Relaxed structures from a DFT study of C5Me5H adsorbed on bare Cu(111)

They can include metastable forms and reference structures, such as a clean host or a free molecule. Learned potentials proposed many of the starting structures, and made any amorphous part.

A slab (C10Cu64H16), relaxed in r2SCAN+rVV10 with the first 32 atoms held:
90
Lattice="10.07 0 0 -5.035 8.7209 0 0 0 27" pbc="T T F"
Cu 0 1.454 5
Cu 2.518 1.454 5
Cu 5.035 1.454 5
Cu 7.553 1.454 5
Cu -1.259 3.634 5
Cu 1.259 3.634 5
Cu 3.776 3.634 5
Cu 6.294 3.634 5
Cu -2.518 5.814 5
Cu 0 5.814 5
Cu 2.518 5.814 5
Cu 5.035 5.814 5
Cu -3.776 7.994 5
Cu -1.259 7.994 5
Cu 1.259 7.994 5
Cu 3.776 7.994 5
Cu 1.259 0.727 7.056
Cu 3.776 0.727 7.056
Cu 6.294 0.727 7.056
Cu 8.811 0.727 7.056
Cu 0 2.907 7.056
Cu 2.518 2.907 7.056
Cu 5.035 2.907 7.056
Cu 7.553 2.907 7.056
Cu -1.259 5.087 7.056
Cu 1.259 5.087 7.056
Cu 3.776 5.087 7.056
Cu 6.294 5.087 7.056
Cu -2.518 7.267 7.056
Cu 0 7.267 7.056
Cu 2.518 7.267 7.056
Cu 5.035 7.267 7.056
Cu 2.478 0.021 9.095
Cu 4.997 0.027 9.107
Cu 7.517 0.019 9.09
Cu 10.034 0.02 9.095
Cu 1.223 2.202 9.091
Cu 3.742 2.197 9.104
Cu 6.251 2.204 9.121
Cu 8.776 2.201 9.092
Cu -0.037 4.382 9.089
Cu 2.48 4.382 9.088
Cu 5.004 4.38 9.104
Cu 7.511 4.379 9.107
Cu -1.295 6.561 9.093
Cu 1.222 6.561 9.089
Cu 3.739 6.56 9.092
Cu 6.255 6.563 9.096
Cu -0.04 1.477 11.125
Cu 2.461 1.476 11.122
Cu 7.522 1.468 11.108
Cu -1.295 3.661 11.114
Cu 1.212 3.662 11.121
Cu 3.72 3.666 11.106
Cu -2.564 5.849 11.121
Cu -0.045 5.84 11.119
Cu 2.469 5.84 11.124
Cu 4.986 5.848 11.125
Cu -3.825 8.021 11.136
Cu -1.315 8.017 11.121
Cu 1.216 8.011 11.111
Cu 3.734 8.015 11.126
Cu 4.98 1.478 11.17
Cu 6.25 3.667 11.17
H 7.492 1.317 13.179
H -1.097 3.651 13.607
H 2.885 3.094 13.668
H 4.293 5.073 13.656
H 0.775 7.844 13.65
H -0.877 8.327 14.039
H -2.09 5.033 14.079
C 5.599 1.198 14.173
H 2.856 1.404 14.172
C 7.037 1.635 14.15
C 4.81 2.305 14.213
C 6.967 3.136 14.181
C 5.66 3.51 14.217
H 5.863 5.653 14.214
C -1.887 3.982 14.296
C 0.171 8.491 14.3
C 3.329 2.369 14.36
C 5.105 4.884 14.369
C 7.908 1.015 15.242
H 8.938 1.368 15.158
H 2.884 8.648 15.153
H -1.458 3.923 15.304
H 0.322 8.129 15.326
H 3.054 2.692 15.371
H 4.68 5.022 15.37
H 7.529 1.28 16.232

A slab (C10Cu64H16), relaxed in r2SCAN+rVV10 with the first 32 atoms held:
90
Lattice="10.07 0 0 -5.035 8.7209 0 0 0 27" pbc="T T F"
Cu 0 1.454 5
Cu 2.518 1.454 5
Cu 5.035 1.454 5
Cu 7.553 1.454 5
Cu -1.259 3.634 5
Cu 1.259 3.634 5
Cu 3.776 3.634 5
Cu 6.294 3.634 5
Cu -2.518 5.814 5
Cu 0 5.814 5
Cu 2.518 5.814 5
Cu 5.035 5.814 5
Cu -3.776 7.994 5
Cu -1.259 7.994 5
Cu 1.259 7.994 5
Cu 3.776 7.994 5
Cu 1.259 0.727 7.056
Cu 3.776 0.727 7.056
Cu 6.294 0.727 7.056
Cu 8.811 0.727 7.056
Cu 0 2.907 7.056
Cu 2.518 2.907 7.056
Cu 5.035 2.907 7.056
Cu 7.553 2.907 7.056
Cu -1.259 5.087 7.056
Cu 1.259 5.087 7.056
Cu 3.776 5.087 7.056
Cu 6.294 5.087 7.056
Cu -2.518 7.267 7.056
Cu 0 7.267 7.056
Cu 2.518 7.267 7.056
Cu 5.035 7.267 7.056
Cu 2.479 0.024 9.097
Cu 4.999 0.023 9.091
Cu 7.519 0.022 9.091
Cu 10.033 0.02 9.094
Cu 1.22 2.204 9.092
Cu 3.738 2.205 9.094
Cu 6.26 2.206 9.092
Cu 8.776 2.203 9.091
Cu -0.035 4.384 9.099
Cu 2.482 4.385 9.094
Cu 4.997 4.385 9.097
Cu 7.515 4.389 9.106
Cu -1.294 6.561 9.108
Cu 1.22 6.56 9.101
Cu 3.738 6.564 9.095
Cu 6.26 6.563 9.105
Cu -0.044 1.478 11.12
Cu 2.468 1.49 11.122
Cu 4.99 1.495 11.109
Cu 7.506 1.479 11.118
Cu -1.302 3.657 11.113
Cu 1.22 3.662 11.123
Cu 3.727 3.665 11.131
Cu 6.245 3.663 11.122
Cu -0.043 5.838 11.147
Cu 2.474 5.842 11.134
Cu 4.983 5.848 11.124
Cu -3.827 8.028 11.134
Cu -1.307 8.028 11.113
Cu 1.222 8.022 11.112
Cu 3.73 8.023 11.132
Cu -2.563 5.853 11.159
H -0.468 8.396 13.133
H -1.216 3.039 13.428
H 6.561 3.818 13.504
H -3.431 8.571 13.919
H 1.753 6.614 13.998
H 5.527 5.122 14.093
C -0.492 8.502 14.23
H 0.32 3.291 14.255
C -0.75 3.49 14.317
C 6.445 4.569 14.299
C -1.054 4.943 14.424
C -2.435 5.461 14.396
H 5.565 7.276 14.439
H 5.561 0.022 14.545
H 3.899 0.632 14.46
H 1.697 4.945 14.555
C -0.191 5.967 14.635
C -2.414 6.805 14.588
C 1.292 5.942 14.736
C -3.551 7.76 14.651
C -0.994 7.221 14.873
H -1.154 2.94 15.175
H 6.301 4.007 15.229
H -3.625 8.239 15.634
H 1.638 6.275 15.721
H -0.962 7.38 15.968

A slab (C10Cu64H16), relaxed in rev-vdW-DF2 with the first 32 atoms held:
90
Lattice="10.204 0 0 -5.102 8.8369 0 0 0 27.3591" pbc="T T F"
Cu 0 1.473 5.066
Cu 2.551 1.473 5.066
Cu 5.102 1.473 5.066
Cu 7.653 1.473 5.066
Cu -1.276 3.682 5.066
Cu 1.276 3.682 5.066
Cu 3.826 3.682 5.066
Cu 6.378 3.682 5.066
Cu -2.551 5.891 5.066
Cu 0 5.891 5.066
Cu 2.551 5.891 5.066
Cu 5.102 5.891 5.066
Cu -3.826 8.1 5.066
Cu -1.276 8.1 5.066
Cu 1.276 8.1 5.066
Cu 3.826 8.1 5.066
Cu 1.276 0.737 7.15
Cu 3.826 0.737 7.15
Cu 6.378 0.737 7.15
Cu 8.928 0.737 7.15
Cu 0 2.946 7.15
Cu 2.551 2.946 7.15
Cu 5.102 2.946 7.15
Cu 7.653 2.946 7.15
Cu -1.276 5.155 7.15
Cu 1.276 5.155 7.15
Cu 3.826 5.155 7.15
Cu 6.378 5.155 7.15
Cu -2.551 7.364 7.15
Cu 0 7.364 7.15
Cu 2.552 7.364 7.15
Cu 5.102 7.364 7.15
Cu 2.514 0.02 9.215
Cu 5.067 0.024 9.223
Cu 7.62 0.019 9.211
Cu 10.17 0.02 9.215
Cu 1.241 2.23 9.212
Cu 3.795 2.225 9.221
Cu 6.338 2.231 9.235
Cu 8.895 2.228 9.21
Cu -0.034 4.438 9.21
Cu 2.515 4.438 9.209
Cu 5.071 4.438 9.219
Cu 7.613 4.436 9.223
Cu -1.309 6.646 9.212
Cu 1.241 6.647 9.21
Cu 3.791 6.647 9.212
Cu 6.342 6.649 9.214
Cu -0.039 1.496 11.279
Cu 2.501 1.496 11.271
Cu 5.053 1.491 11.313
Cu 7.623 1.492 11.261
Cu -1.311 3.707 11.262
Cu 1.232 3.707 11.277
Cu 3.776 3.71 11.257
Cu 6.328 3.712 11.308
Cu -2.595 5.922 11.27
Cu -0.042 5.914 11.271
Cu 2.508 5.915 11.273
Cu 5.059 5.924 11.27
Cu -3.871 8.126 11.284
Cu -1.324 8.121 11.27
Cu 1.237 8.117 11.262
Cu 3.788 8.122 11.277
H 7.615 1.673 13.428
H 1.325 7.992 13.826
H 2.749 2.318 13.89
H -1.628 4.278 13.884
H 3.689 4.624 13.906
H -2.916 5.411 14.348
C 7.128 1.873 14.424
H -0.362 8.091 14.378
H 3.1 0.696 14.528
C 5.819 1.126 14.465
C 4.8 2.033 14.509
C 6.726 3.326 14.464
C 5.363 3.399 14.51
H 5.089 5.545 14.498
C 3.336 1.763 14.644
C -2.479 4.428 14.575
C 4.512 4.62 14.643
C 0.652 8.477 14.558
H 8.396 0.391 15.4
H -1.131 2.034 15.398
C 8.141 1.457 15.495
H 2.965 2.089 15.632
H -2.05 4.478 15.593
H 4.041 4.665 15.64
H 0.975 8.123 15.555
H 7.73 1.628 16.503

A slab (C10Cu64H16), relaxed in vdW-DF2 with the first 32 atoms held:
90
Lattice="10.6168 0 0 -5.3084 9.1944 0 0 0 28.4661" pbc="T T F"
Cu 0 1.533 5.271
Cu 2.655 1.533 5.271
Cu 5.308 1.533 5.271
Cu 7.963 1.533 5.271
Cu -1.327 3.831 5.271
Cu 1.327 3.831 5.271
Cu 3.981 3.831 5.271
Cu 6.636 3.831 5.271
Cu -2.655 6.13 5.271
Cu 0 6.13 5.271
Cu 2.655 6.13 5.271
Cu 5.308 6.13 5.271
Cu -3.981 8.428 5.271
Cu -1.327 8.428 5.271
Cu 1.327 8.428 5.271
Cu 3.981 8.428 5.271
Cu 1.327 0.766 7.439
Cu 3.981 0.766 7.439
Cu 6.636 0.766 7.439
Cu 9.289 0.766 7.439
Cu 0 3.065 7.439
Cu 2.655 3.065 7.439
Cu 5.308 3.065 7.439
Cu 7.963 3.065 7.439
Cu -1.327 5.363 7.439
Cu 1.327 5.363 7.439
Cu 3.981 5.363 7.439
Cu 6.636 5.363 7.439
Cu -2.655 7.662 7.439
Cu 0 7.662 7.439
Cu 2.655 7.662 7.439
Cu 5.308 7.662 7.439
Cu 2.628 0.013 9.588
Cu 5.284 0.014 9.591
Cu 7.941 0.011 9.584
Cu 10.594 0.013 9.589
Cu 1.303 2.312 9.586
Cu 3.959 2.309 9.589
Cu 6.609 2.312 9.598
Cu 9.268 2.311 9.584
Cu -0.023 4.61 9.584
Cu 2.629 4.611 9.583
Cu 5.287 4.611 9.588
Cu 7.937 4.609 9.593
Cu -1.35 6.908 9.587
Cu 1.303 6.907 9.584
Cu 3.957 6.908 9.587
Cu 6.611 6.91 9.588
Cu -0.021 1.544 11.747
Cu 2.625 1.545 11.739
Cu 7.948 1.539 11.728
Cu -1.344 3.844 11.732
Cu 1.303 3.844 11.745
Cu 3.951 3.847 11.724
Cu -2.68 6.146 11.739
Cu -0.024 6.141 11.74
Cu 2.63 6.141 11.744
Cu 5.284 6.147 11.74
Cu -1.356 8.439 11.738
Cu 1.306 8.433 11.728
Cu 3.96 8.438 11.746
Cu 5.28 1.541 11.756
Cu 6.608 3.845 11.756
Cu -4.006 8.442 11.752
H 7.854 1.552 14.28
H 3.057 2.586 14.648
H -1.648 4.103 14.578
H 1.09 8.371 14.568
H 4.22 4.86 14.662
H -2.784 5.329 15.145
C 7.38 1.8 15.25
H -0.554 8.591 15.171
C 5.993 1.17 15.295
C 5.062 2.162 15.345
C 7.094 3.296 15.288
C 5.747 3.485 15.341
C -2.418 4.317 15.329
H 5.652 5.65 15.326
C 0.488 8.874 15.335
H 3.241 0.987 15.374
C 3.563 2.027 15.444
C 4.993 4.787 15.435
H 8.498 0.232 16.292
H 9.31 1.799 16.285
H -1.911 4.319 16.303
H 0.799 8.454 16.299
C 8.336 1.31 16.365
H 3.194 2.43 16.394
H 4.481 4.876 16.401
H 7.919 1.53 17.352

The free adsorbate (C10H16), relaxed in rev-vdW-DF2:
26
C10H16
C -2.013 1.767 -0.093
C -0.943 0.734 0.061
C -1.084 -0.61 0.17
C -2.329 -1.43 0.165
C 0.286 -1.233 0.3
C 0.584 -2.266 -0.797
C 1.225 -0.05 0.269
C 2.704 -0.208 0.38
C 0.493 1.083 0.122
C 0.981 2.494 0.033
H -3.016 1.322 -0.107
H -1.982 2.502 0.728
H -1.887 2.338 -1.028
H -3.232 -0.807 0.115
H -2.359 -2.123 -0.694
H -2.406 -2.055 1.071
H 0.367 -1.738 1.286
H 0.511 -1.793 -1.788
H -0.129 -3.102 -0.761
H 1.595 -2.683 -0.687
H 2.984 -0.745 1.303
H 3.222 0.76 0.389
H 3.116 -0.795 -0.459
H 2.074 2.558 0.108
H 0.683 2.961 -0.921
H 0.551 3.118 0.834

The free adsorbate (C10H16), relaxed in vdW-DF2:
26
C10H16
C -2.026 1.779 -0.095
C -0.949 0.735 0.058
C -1.092 -0.61 0.167
C -2.349 -1.435 0.17
C 0.289 -1.243 0.298
C 0.59 -2.288 -0.808
C 1.233 -0.045 0.266
C 2.723 -0.204 0.387
C 0.499 1.086 0.12
C 0.988 2.51 0.032
H -3.022 1.337 -0.116
H -1.999 2.502 0.727
H -1.896 2.351 -1.02
H -3.246 -0.816 0.129
H -2.385 -2.122 -0.684
H -2.416 -2.056 1.071
H 0.37 -1.748 1.273
H 0.518 -1.824 -1.795
H -0.119 -3.118 -0.766
H 1.594 -2.701 -0.695
H 2.994 -0.739 1.304
H 3.237 0.758 0.402
H 3.138 -0.784 -0.445
H 2.074 2.574 0.099
H 0.685 2.976 -0.912
H 0.566 3.125 0.834
